Relaxed structures: Li2PdTeO6

One point defect at a time was put into Li2PdTeO6: Te-on-Pd antisite; Pd interstitial. The perfect cell has 40 atoms. Its lattice was held, and the atoms relaxed.

Li2PdTeO6 (R3), relaxed in HSE06:
{"group": "R3", "cell": {"a": 5.103, "c": 14.448}, "sites": [["Li", "3a", 0, 0, 0.0002], ["Li", "3a", 0, 0, 0.7489], ["O", "9b", 0.0169, 0.3698, 0.8019], ["O", "9b", 0.0298, 0.6957, 0.2837], ["Pd", "3a", 0, 0, 0.5391], ["Te", "3a", 0, 0, 0.2131]]}

A neutral Te-on-Pd antisite in Li2PdTeO6 (R3), 40-atom cell, relaxed in HSE06:
{"group": "R3", "cell": {"a": 10.206, "c": 14.448}, "sites": [["Li", "3a", 0, 0, 0.001], ["Li", "3a", 0, 0, 0.7451], ["Li", "9b", 0.0045, 0.5076, 0.006], ["Li", "9b", 0.0162, 0.5135, 0.7453], ["O", "9b", 0.0043, 0.8372, 0.809], ["O", "9b", 0.0057, 0.6874, 0.9534], ["O", "9b", 0.0223, 0.3429, 0.4703], ["O", "9b", 0.0232, 0.8109, 0.4592], ["O", "9b", 0.0267, 0.1645, 0.6097], ["O", "9b", 0.1493, 0.4818, 0.6226], ["O", "9b", 0.1604, 0.1426, 0.1356], ["O", "9b", 0.1631, 0.0089, 0.285], ["Pd", "9b", 0.1608, 0.3338, 0.8756], ["Te", "3a", 0, 0, 0.2138], ["Te", "3a", 0, 0, 0.5173], ["Te", "9b", 0.1655, 0.8214, 0.5462]]}

A neutral Te-on-Pd antisite in Li2PdTeO6 (R3), 40-atom cell, relaxed in PBEsol:
{"group": "R3", "cell": {"a": 10.258, "c": 14.284}, "sites": [["Li", "3a", 0, 0, 0.0034], ["Li", "3a", 0, 0, 0.7412], ["Li", "9b", 0.0142, 0.5114, 0.7423], ["Li", "9b", 0.166, 0.8312, 0.3393], ["O", "9b", 0.0026, 0.1845, 0.9582], ["O", "9b", 0.0028, 0.8356, 0.8067], ["O", "9b", 0.006, 0.6859, 0.955], ["O", "9b", 0.0213, 0.343, 0.4687], ["O", "9b", 0.0245, 0.8148, 0.4575], ["O", "9b", 0.0251, 0.165, 0.6138], ["O", "9b", 0.1601, 0.1437, 0.1337], ["O", "9b", 0.1653, 0.0105, 0.2875], ["Pd", "9b", 0.1623, 0.334, 0.875], ["Te", "3a", 0, 0, 0.2147], ["Te", "3a", 0, 0, 0.5158], ["Te", "9b", 0.1668, 0.823, 0.5478]]}

A neutral Te-on-Pd antisite in Li2PdTeO6 (R3), 40-atom cell, relaxed in r2SCAN:
{"group": "R3", "cell": {"a": 10.253, "c": 14.278}, "sites": [["Li", "3a", 0, 0, 0.0049], ["Li", "3a", 0, 0, 0.7406], ["Li", "9b", 0.0151, 0.5122, 0.7421], ["Li", "9b", 0.1642, 0.8302, 0.34], ["O", "9b", 0.0022, 0.8362, 0.8072], ["O", "9b", 0.0054, 0.6868, 0.9554], ["O", "9b", 0.0223, 0.8108, 0.4591], ["O", "9b", 0.0229, 0.3423, 0.4684], ["O", "9b", 0.0253, 0.164, 0.6115], ["O", "9b", 0.1494, 0.4828, 0.6246], ["O", "9b", 0.1587, 0.1428, 0.1342], ["O", "9b", 0.1636, 0.0091, 0.2872], ["Pd", "9b", 0.1614, 0.3338, 0.8749], ["Te", "3a", 0, 0, 0.2149], ["Te", "3a", 0, 0, 0.5148], ["Te", "9b", 0.1658, 0.822, 0.5475]]}

A neutral Pd interstitial in Li2PdTeO6 (R3), 40-atom cell, relaxed in HSE06:
{"group": "R3", "cell": {"a": 10.206, "c": 14.448}, "sites": [["Li", "3a", 0, 0, 0.7584], ["Li", "3a", 0, 0, 0.991], ["Li", "9b", 0.0091, 0.5055, 0.7447], ["Li", "9b", 0.1699, 0.821, 0.3369], ["O", "9b", 0.0015, 0.8365, 0.4841], ["O", "9b", 0.002, 0.1824, 0.949], ["O", "9b", 0.0047, 0.3527, 0.1361], ["O", "9b", 0.008, 0.6884, 0.9494], ["O", "9b", 0.0261, 0.1755, 0.6299], ["O", "9b", 0.1577, 0.0081, 0.2768], ["O", "9b", 0.1616, 0.6882, 0.463], ["O", "9b", 0.1626, 0.1458, 0.1233], ["Pd", "3a", 0, 0, 0.3791], ["Pd", "3a", 0, 0, 0.5602], ["Pd", "9b", 0.001, 0.4949, 0.5331], ["Te", "3a", 0, 0, 0.1947], ["Te", "9b", 0.1647, 0.8302, 0.5491]]}

A neutral Pd interstitial in Li2PdTeO6 (R3), 40-atom cell, relaxed in PBEsol:
{"group": "R3", "cell": {"a": 10.258, "c": 14.284}, "sites": [["Li", "3a", 0, 0, 0.7576], ["Li", "3a", 0, 0, 0.9914], ["Li", "9b", 0.0104, 0.5058, 0.7389], ["Li", "9b", 0.1701, 0.8241, 0.3372], ["O", "9b", 0.0042, 0.1832, 0.9512], ["O", "9b", 0.0059, 0.3528, 0.1345], ["O", "9b", 0.0101, 0.688, 0.9508], ["O", "9b", 0.0268, 0.1761, 0.6344], ["O", "9b", 0.1559, 0.0072, 0.2805], ["O", "9b", 0.1609, 0.6886, 0.4609], ["O", "9b", 0.1633, 0.1623, 0.4831], ["O", "9b", 0.1636, 0.1461, 0.1201], ["Pd", "3a", 0, 0, 0.382], ["Pd", "3a", 0, 0, 0.5633], ["Pd", "9b", 0.0007, 0.4947, 0.5324], ["Te", "3a", 0, 0, 0.1936], ["Te", "9b", 0.1649, 0.8304, 0.5501]]}

A neutral Pd interstitial in Li2PdTeO6 (R3), 40-atom cell, relaxed in r2SCAN:
{"group": "R3", "cell": {"a": 10.253, "c": 14.278}, "sites": [["Li", "3a", 0, 0, 0.2575], ["Li", "3a", 0, 0, 0.4923], ["Li", "9b", 0.0107, 0.5062, 0.2387], ["Li", "9b", 0.1704, 0.8231, 0.8384], ["O", "9b", 0.0024, 0.1824, 0.4508], ["O", "9b", 0.008, 0.3549, 0.6349], ["O", "9b", 0.0087, 0.6879, 0.4507], ["O", "9b", 0.0274, 0.1774, 0.1337], ["O", "9b", 0.1549, 0.0065, 0.7797], ["O", "9b", 0.1618, 0.1457, 0.6205], ["O", "9b", 0.1626, 0.6906, 0.961], ["O", "9b", 0.1643, 0.1642, 0.9835], ["Pd", "3a", 0, 0, 0.0632], ["Pd", "3a", 0, 0, 0.8818], ["Pd", "9b", 0.0009, 0.4944, 0.032], ["Te", "3a", 0, 0, 0.6935], ["Te", "9b", 0.1646, 0.8301, 0.05]]}
